Relaxed structures from a DFT study of gaseous RuH; name: ruthenium monohydride

They can include metastable forms and fragments. An ion may have rearranged or come apart. Learned potentials proposed many of the starting structures.

The neutral form of RuH (1 H and 1 Ru atoms, quartet), relaxed in ωB97X-D3(BJ):
2
pbc="F F F"
Ru 0.408 0.672 0.164
H -0.408 -0.672 -0.164

The cation of RuH (1 H and 1 Ru atoms, charge +1, quintet), relaxed in ωB97X-D3(BJ):
2
pbc="F F F"
Ru 0.433 0.682 0.152
H -0.433 -0.682 -0.152

The anion of RuH (1 H and 1 Ru atoms, charge -1, triplet), relaxed in ωB97X-D3(BJ):
2
pbc="F F F"
Ru 0.442 0.66 0.152
H -0.442 -0.66 -0.152
